Relaxed structures: amorphous Hf45Ti37Al18 oxide

A learned potential made each cell by melting and quenching, and DFT then relaxed it at 0 K.

A cell of the glass, with its volume free (Al6Hf16O67Ti13), relaxed in r2SCAN+rVV10:
102
Lattice="10.575 0 0 0 10.575 0 0 0 10.575" pbc="T T T"
O 4.14 4.399 0.134
O 6.96 7.055 0.133
O 5.766 2.551 0.153
O 5.738 9.855 0.479
O 8.366 9.894 0.479
Hf 1.985 0.253 0.825
Hf 6.894 1.044 0.798
Hf 0.397 6.984 1.001
O 1.924 5.59 1.121
Al 5.554 4.111 1.175
O 7.262 4.602 1.288
O 9.54 5.593 1.395
O 0.237 3.232 1.498
O 3.715 0.931 1.66
O 8.543 1.668 1.73
Ti 8.939 3.71 1.733
O 0.193 8.857 1.91
Al 4.688 9.977 1.961
O 2.993 9.252 2.147
Ti 9.467 10.381 2.052
O 4.387 6.21 2.295
O 0.605 0.717 2.39
O 5.922 0.726 2.682
O 2.694 3.358 2.674
O 5.368 3.643 2.891
Hf 2.629 5.335 3.029
O 5.62 8.844 3.038
O 1.03 6.796 3.129
Hf 4.22 1.99 3.374
Hf 0.881 2.645 3.44
O 8.405 10.068 3.353
O 9.418 3.504 3.476
Ti 4.964 7.227 3.623
Hf 1.656 8.78 3.572
O 8.741 6.642 4.163
O 2.392 1.539 4.276
O 3.128 7.453 4.286
O 1.198 4.554 4.417
O 6.13 6.13 4.406
Hf 6.556 10.174 4.502
Al 5.439 4.371 4.608
O 3.769 5.024 4.723
O 4.682 0.471 4.933
Hf 10.56 6.19 4.965
O 0.15 8.424 4.995
O 7.15 1.465 5.132
O 10.399 1.802 5.123
Hf 8.566 2.895 5.181
O 4.754 2.811 5.259
O 2.447 9.631 5.269
O 7.033 4.196 5.362
Ti 7.818 5.998 5.527
O 5.267 8.542 5.622
O 9.318 4.814 5.749
O 7.87 8.968 5.719
Ti 3.541 8.197 6.049
Hf 2.925 0.934 6.115
Al 5.699 1.665 6.369
Ti 9.675 8.897 6.387
Hf 2.768 4.648 6.468
O 1.776 2.774 6.59
O 1.195 5.935 6.739
O 9.344 7.047 6.685
O 3.787 6.59 6.861
O 6.2 10.535 6.881
Ti 0.203 1.778 6.992
O 9.562 0.112 7.104
O 9.101 2.773 7.096
O 6.683 6.766 7.059
O 4.859 4.478 7.151
Ti 6.616 8.869 7.173
O 1.486 0.425 7.482
O 4.163 1.634 7.575
O 6.405 2.574 7.737
O 3.026 8.916 7.71
O 0.236 8.56 7.943
Ti 5.364 5.98 8.029
Hf 10.529 6.48 8.375
O 2.976 4.244 8.53
O 7.988 9.055 8.566
Al 1.564 9.594 8.626
Hf 8.004 3.285 8.66
O 8.802 5.311 8.663
O 5.575 8.541 8.794
O 10.308 1.923 8.947
Hf 4.736 3.165 8.879
Hf 9.293 0.044 9.126
O 6.363 4.714 9.148
Al 3.858 8.405 9.198
O 4.08 6.67 9.444
O 7.824 1.339 9.54
O 0.771 4.753 9.474
O 1.521 7.119 9.758
Ti 2.714 5.438 9.985
O 2.89 9.621 10.006
O 0.463 10.209 10.027
O 9.53 7.195 10.122
Ti 0.497 3.093 10.21
Ti 6.973 8.703 10.162
O 1.944 2.021 10.448
O 9.014 3.615 10.406
Ti 8.303 5.723 10.457

A cell of the glass, with its volume free (Al6Hf15O65Ti13), relaxed in r2SCAN+rVV10:
99
Lattice="10.5336 0 0 0 10.5336 0 0 0 10.5336" pbc="T T T"
O 1.323 10.072 0.059
O 6.311 0.069 0.373
Ti 7.619 8.957 0.554
O 10.531 7.861 0.653
Hf 2.072 8.035 0.7
O 3.843 1.123 0.828
O 6.186 5.862 0.824
O 3.606 6.626 0.83
O 8.899 10.176 0.8
O 10.512 2.033 0.866
O 10.272 4.554 1.041
Ti 0.018 0.229 1.092
Ti 6.12 1.877 1.067
O 5.093 3.498 1.204
O 7.722 2.594 1.336
O 5.877 8.257 1.272
O 2.385 4.053 1.577
O 8.307 7.647 1.724
Hf 4.589 9.894 1.694
Al 0.743 3.292 1.952
Ti 3.47 2.618 2.063
Hf 9.944 6.384 2.096
O 1.517 6.534 2.106
O 2.684 9.182 2.263
O 8.12 5.173 2.38
O 5.421 1.15 2.727
O 1.891 1.959 2.714
Hf 3.205 5.602 2.721
Hf 6.777 6.688 2.733
O 0.458 10.346 2.775
O 10.136 3.05 3.379
O 4.033 3.774 3.537
O 4.806 6.629 3.499
Al 1.525 9.109 3.645
O 4.86 9.346 3.614
O 0.117 7.963 3.718
O 10.037 5.503 3.932
O 8.885 0.706 3.961
O 7.494 8.252 4.012
Hf 8.472 4.114 4.079
Hf 0.239 1.294 4.217
Al 6.028 1.192 4.439
O 6.738 2.919 4.363
O 2.154 5.258 4.449
O 2.536 7.829 4.512
O 7.207 5.731 4.618
Al 8.147 9.838 4.644
Ti 4.305 8.205 4.79
Al 5.148 3.495 4.868
O 1.596 10.324 5.032
Hf 0.726 6.628 5.081
O 1.782 2.437 5.244
O 4.582 1.824 5.301
O 6.687 10.447 5.335
Ti 2.479 4.006 5.837
Hf 7.781 7.3 5.792
O 9.08 9.029 5.943
O 4.516 4.541 6.102
O 4.008 9.619 6.118
Hf 2.974 0.881 6.239
O 8.866 3.722 6.217
O 9.469 6.355 6.234
O 5.684 7.712 6.156
O 10.204 0.956 6.285
O 0.916 7.904 6.726
O 1.178 4.888 6.795
Ti 0.235 9.618 6.832
O 3.24 6.649 7.116
O 6.969 1.946 7.195
Hf 8.966 2.04 7.343
O 2.851 2.814 7.38
Hf 5.124 6.027 7.398
O 7.188 6.029 7.38
Ti 5.356 9.279 7.49
O 1.902 0.096 7.766
Hf 8.937 5.13 7.768
O 6.91 9.876 8.047
Ti 1.74 6.482 8.078
O 4.587 0.395 8.29
O 10.072 9.583 8.451
O 10.134 3.391 8.569
Ti 1.636 3.463 8.637
Ti 6.537 1.119 8.696
O 5.178 7.827 8.676
O 10.21 6.323 8.752
O 8.418 1.553 9.243
O 2.131 5.066 9.233
O 1.663 7.852 9.242
O 5.041 5.341 9.257
Ti 10.033 8.017 9.428
O 7.802 4.471 9.536
Hf 2.893 0.37 9.569
O 5.95 2.545 9.745
O 8.183 8.046 9.655
O 2.053 2.207 9.79
Al 6.049 4.33 10.322
Ti 5.08 7.033 10.433
Hf 9.043 3.203 10.509
O 3.747 9.147 10.464

A cell of the glass, with its volume free (Al6Hf15O63Ti12), relaxed in r2SCAN+rVV10:
96
Lattice="10.3928 0 0 0 10.3928 0 0 0 10.3928" pbc="T T T"
O 8.007 0.54 0.112
O 6.131 2.655 0.076
O 7.031 8.385 0.172
O 3.442 3.281 0.42
O 4.278 8.5 0.72
Hf 9.57 4.473 0.914
Hf 8.851 7.602 0.889
O 3.824 0.787 0.954
O 9.209 2.469 0.974
Hf 9.836 0.461 1.19
Ti 1.95 3.213 1.537
Hf 2.723 7.458 1.608
O 1.242 1.488 1.674
O 7.124 6.516 1.729
Ti 5.791 7.941 1.696
O 1.712 9.161 1.667
Hf 5.009 2.335 1.77
O 2.535 5.266 1.816
O 10.087 6.259 1.93
O 9.312 9.068 2.197
Hf 2.703 0.248 2.61
O 0.478 3.872 2.646
O 5.31 4.249 2.589
O 8.267 4.213 2.648
O 4.536 6.809 2.682
O 6.774 2.006 2.752
Al 6.8 5.169 2.817
O 6.389 9.23 2.82
O 2.988 2.949 3.05
O 9.063 0.876 3.132
O 4.522 1.015 3.326
Ti 8.246 2.479 3.547
Ti 0.646 5.634 3.488
Hf 3.681 4.977 3.589
O 2.009 6.966 3.6
O 3.506 9.107 3.681
Ti 8.314 9.349 3.757
O 8.117 7.623 3.929
O 1.431 0.623 4.219
Ti 1.248 2.639 4.534
O 6.8 5.415 4.621
Hf 5.262 10.018 4.568
O 9.865 5.755 4.749
O 1.856 4.548 4.781
Al 3.231 7.747 4.799
O 9.921 2.62 5.064
Al 8.262 6.335 5.079
O 4.545 3.7 5.324
O 9.573 9.341 5.301
O 7.181 9.925 5.272
O 7.427 2.818 5.374
O 3.652 6.083 5.386
O 4.924 8.188 5.482
Ti 0.912 9.845 5.588
O 2.207 2.343 5.941
Ti 6.161 4.104 5.969
O 4.551 0.541 6.149
O 2.117 8.433 6.055
Al 2.557 5.118 6.545
O 8.418 7.268 6.549
Al 8.09 9.061 6.582
Ti 8.891 2.933 6.831
O 8.575 4.704 6.92
Hf 3.918 2.151 6.955
O 0.742 0.343 7.063
Hf 5.205 7.338 7.229
O 1.123 5.887 7.307
O 6.163 5.514 7.355
O 0.18 3.067 7.649
O 5.621 3.077 7.556
Hf 9.652 6.246 7.811
O 6.699 8.552 7.756
O 3.507 6.163 7.853
O 0.092 8.115 7.913
O 8.632 10.071 7.944
O 2.763 3.852 7.963
Hf 2.125 7.723 8.132
O 8.038 2.403 8.331
O 4.018 8.569 8.275
O 2.978 1.375 8.59
Ti 0.033 9.877 8.674
Ti 1.318 2.468 8.811
O 5.636 0.217 9.149
Hf 6.293 4.248 9.077
O 1.854 9.425 9.206
Ti 7.156 9.752 9.26
O 0.306 1.146 9.631
Hf 3.745 10.129 9.625
Hf 3.068 5.015 9.7
O 9.43 6.274 9.809
O 4.981 5.365 9.968
O 8.021 4.25 10.054
O 2.2 6.813 10.082
Al 7.885 2.276 10.154
O 1.001 3.879 10.223
O 9.747 9.115 10.237

A cell of the glass, with its volume free (Al6Hf15O63Ti12), relaxed in r2SCAN+rVV10:
96
Lattice="10.4618 0 0 0 10.4618 0 0 0 10.4618" pbc="T T T"
Ti 3.676 6.438 0.047
O 9.847 4.972 0.093
O 5.458 5.612 0.181
O 5.359 0.408 0.489
Hf 8.754 3.266 0.567
Ti 8.912 8.41 0.641
O 1.317 2.327 0.673
Ti 0.693 6.153 0.733
Ti 5.091 3.803 1.011
Hf 7.35 0.369 1.163
O 2.582 10.317 1.248
Ti 6.421 6.986 1.312
O 9.224 1.378 1.419
O 3.461 4.846 1.376
O 6.827 3.194 1.472
O 1.996 7.297 1.546
O 7.286 8.771 1.584
O 3.9 2.363 1.728
Hf 0.661 0.605 1.823
Al 4.112 0.559 1.76
O 4.635 7.206 1.866
O 10.076 9.278 1.919
Ti 2.256 3.318 2.015
O 1.046 4.763 2.083
O 9.957 6.693 2.326
O 7.124 5.959 2.492
O 9.071 3.874 2.607
O 7.075 0.75 2.994
Hf 0.874 8.122 3.057
O 1.307 2.151 3.175
O 5.198 4.277 3.151
Al 10.147 5.12 3.155
Hf 3.701 5.976 3.188
O 4.309 10.291 3.279
Hf 7.192 4.022 3.352
O 1.47 9.939 3.602
O 2.847 4.116 3.801
O 2.15 6.875 4.137
Al 7.128 0.892 4.708
O 6.606 2.669 4.789
O 4.851 6.028 4.827
Hf 3.168 10.422 4.825
O 0.267 4.934 4.876
O 7.951 5.121 4.937
O 10.23 7.58 4.873
O 3.65 1.964 5.025
Hf 1.662 2.884 5.109
Hf 4.605 3.658 5.108
O 8.784 0.146 5.274
Al 1.074 6.474 5.463
O 5.862 0.014 5.573
O 7.347 8.127 5.695
O 1.563 0.986 5.765
O 10.139 2.555 5.777
Hf 6.42 6.308 6.049
Ti 9.115 8.62 5.962
O 3.455 8.92 6.03
Al 10.316 0.74 6.105
O 2.804 4.148 6.279
Hf 9.131 4.209 6.35
O 0.181 9.443 6.584
O 5.518 4.496 6.737
O 1.935 6.719 6.935
Ti 6.206 9.425 6.946
O 5.524 7.568 7.309
O 8.018 2.748 7.391
O 7.741 5.465 7.43
O 5.497 1.876 7.743
O 10.38 5.082 7.674
O 9.254 7.84 7.724
Hf 3.528 7.948 7.745
O 7.682 10.218 7.669
O 10.237 0.734 7.971
Hf 2.095 4.964 8.01
O 4.872 9.788 8.245
Hf 6.327 3.628 8.339
O 1.786 3.028 8.402
Ti 8.438 1.293 8.494
O 1.77 8.898 8.511
Ti 10.46 9.219 8.497
O 3.806 6.002 8.6
Hf 8.887 6.011 9.039
Ti 4.769 0.987 9.117
O 2.967 0.804 9.265
Ti 1.02 1.766 9.333
O 9.749 2.474 9.454
O 7.687 4.371 9.649
O 4.933 3.096 9.817
O 7.379 1.712 9.896
O 1.937 5.59 9.993
O 10.276 7.502 10.03
O 3.577 8.208 9.952
O 8.682 9.785 10.033
Al 2.426 9.686 10.058
O 0.708 10.361 10.155
O 7.733 7.051 10.32

A cell of the glass, with its volume free (Al6Hf15O65Ti13), relaxed in r2SCAN+rVV10:
99
Lattice="10.3821 0 0 0 10.3821 0 0 0 10.3821" pbc="T T T"
Hf 1.169 1.041 0.023
Ti 4.778 3.669 0.002
Ti 4.95 0.57 0.116
O 9.015 3.898 0.133
O 9.489 7.213 0.281
O 1.785 3.054 0.414
O 1.021 5.524 0.514
O 1.109 9.453 0.566
Hf 7.992 2.098 0.692
O 5.195 7.333 0.755
O 6.421 3.65 0.915
O 6.624 0.594 0.96
O 3.797 4.897 1.025
O 9.857 1.503 1.141
O 4.249 2.265 1.056
O 2.614 7.561 1.063
Hf 9.482 5.467 1.367
Hf 7.077 7.841 1.506
O 4.048 10.265 1.609
O 7.481 5.907 1.686
Al 3.922 6.662 1.922
Ti 1.973 4.254 1.953
O 1.75 1.024 2.17
Hf 2.297 9.29 2.212
O 0.22 3.941 2.413
O 8.496 8.94 2.443
Ti 6.234 4.639 2.632
O 8.085 2.078 2.836
Hf 3.903 1.592 2.96
O 6.088 8.773 3.035
Hf 0.088 1.849 3.164
O 2.513 5.698 3.154
O 5.076 5.886 3.192
O 9.648 6.373 3.217
O 2.699 3.24 3.333
O 0.847 8.532 3.348
O 3.497 7.963 3.393
Hf 7.442 0.064 3.509
O 5.196 3.334 3.583
O 5.473 0.644 3.788
O 9.608 0.239 3.85
O 7.584 4.576 3.881
Al 9.537 8.743 3.95
O 3.043 10.377 4.113
Ti 4.732 9.252 4.203
Al 7.921 2.94 4.369
Hf 1.681 7.037 4.575
Hf 3.82 4.609 4.658
O 9.583 3.384 4.76
Ti 9.345 5.457 4.757
O 1.212 1.68 4.963
O 7.988 9.115 4.971
O 7.379 1.616 5.302
O 0.751 5.199 5.3
O 10.135 7.578 5.379
Al 1.858 0.087 5.554
O 3.098 6.23 5.814
O 5.435 9.03 5.786
O 1.977 8.636 5.866
O 8.145 5.897 6.027
Hf 0.784 3.259 6.219
O 2.86 3.537 6.159
O 5.206 5.176 6.193
O 5.018 2.045 6.419
Al 7.121 8.986 6.516
O 0.271 10.285 6.575
O 3.065 0.384 6.862
Ti 6.639 1.899 6.997
Ti 0.353 8.447 6.977
O 9.499 2.272 7.11
Ti 6.687 5.635 7.159
O 7.125 3.726 7.275
O 7.192 0.174 7.424
O 8.878 8.872 7.503
Ti 3.802 6.002 7.623
O 6.79 7.58 7.596
Ti 9.185 0.532 7.733
Hf 3.562 2.192 7.796
O 0.14 4.522 7.898
O 4.151 7.765 7.949
O 1.553 2.498 8.166
Ti 3.359 9.498 8.173
O 10.337 7.168 8.325
Hf 8.765 3.744 8.476
O 1.746 8.827 8.51
O 3.622 4.057 8.75
O 8.05 5.664 8.698
O 5.421 5.841 8.735
O 2.322 6.204 8.738
Ti 8.52 7.428 8.801
O 7.969 1.94 9.07
O 5.216 2.108 9.141
O 10.118 0.38 9.179
Hf 1.633 4.349 9.233
Al 5.544 7.677 9.281
O 4.969 9.492 9.337
O 3.061 0.688 9.41
O 7.223 8.219 9.929
Hf 1.129 7.557 10.068

A cell of the glass, with its volume free (Al6Hf15O63Ti12), relaxed in r2SCAN+rVV10:
96
Lattice="10.4104 0 0 0 10.4104 0 0 0 10.4104" pbc="T T T"
O 0.787 4.879 0.086
O 5.56 1.025 0.18
O 4.397 8.521 0.246
O 1.854 2.347 0.318
O 8.052 10.031 0.283
O 4.608 6.043 0.676
O 4.513 3.332 0.824
O 6.763 4.443 0.816
Ti 10.239 6.35 0.895
Hf 2.429 8.864 0.945
Hf 9.831 0.199 1.134
Hf 3.611 1.599 1.126
Ti 0.71 3.455 1.319
Hf 6.488 0.058 1.747
Ti 8.117 3.23 1.651
Al 4.94 7.479 1.681
O 9.834 2.131 1.775
O 1.205 7.251 1.809
O 9.508 4.611 1.857
Ti 5.356 4.765 1.986
O 8.817 6.932 1.977
O 6.384 8.433 2.075
O 4.349 10.345 2.113
O 1.271 10.259 2.21
O 7.382 1.741 2.456
O 3.481 8.022 2.694
O 8.537 9.777 2.734
O 1.445 3.899 2.79
Al 7.913 8.11 2.882
O 2.929 1.911 2.978
O 7.323 4.246 3.139
O 5.541 6.282 3.051
O 3.253 5.368 3.213
Al 2.017 6.687 3.314
O 4.956 3.562 3.515
Hf 8.946 5.529 3.746
Ti 2.99 3.612 3.912
Ti 4.509 9.507 3.905
O 6.117 10.401 3.854
Hf 1.556 0.726 4.025
O 0.422 6.05 4.094
Ti 8.217 0.489 4.407
O 8.162 7.272 4.414
O 9.986 0.798 4.453
Ti 6.481 3.517 4.74
O 3.092 10.145 4.759
Hf 4.401 6.198 4.937
O 1.709 2.506 4.982
O 2.509 7.011 5.009
O 5.149 8.148 5.12
O 7.396 1.925 5.358
O 8.444 4.373 5.357
O 3.392 4.45 5.587
O 6.085 5.024 5.672
O 0.097 8.306 5.679
O 7.951 9.696 5.666
Al 0.904 6.588 5.821
O 5.141 2.67 5.985
Ti 8.847 8.125 6.218
Al 1.046 3.062 6.462
O 0.897 4.762 6.522
O 9.463 6.357 6.807
Ti 6.251 1.488 6.877
O 7.105 7.156 7.038
Ti 5.531 8.173 7.003
O 5.354 10.311 6.96
Hf 7.81 5.193 7.067
O 4.552 6.507 7.054
O 10.308 2.114 7.395
Hf 3.994 3.811 7.43
O 1.434 7.016 7.497
O 2.328 2.651 7.676
O 7.152 3.226 7.797
O 1.584 10.142 7.789
O 9.17 8.943 8.031
O 3.999 8.5 8.135
O 7.652 0.903 8.162
O 4.837 2 8.406
O 9.241 4.324 8.449
Ti 8.845 2.424 8.53
Hf 0.649 5.41 8.464
Hf 0.707 8.553 8.499
O 2.729 5.054 8.623
O 5.28 4.726 8.753
O 6.373 8.942 8.803
Hf 1.406 1.306 8.888
Al 7.912 9.739 8.948
Hf 4.73 10.145 9.005
Hf 3.896 6.623 9.149
O 9.997 6.897 9.622
O 9.971 1.302 9.702
Hf 6.023 3.127 9.75
O 2.186 7.565 9.812
O 2.972 0.231 10.059
O 7.956 2.635 10.274
O 0.578 9.442 10.38
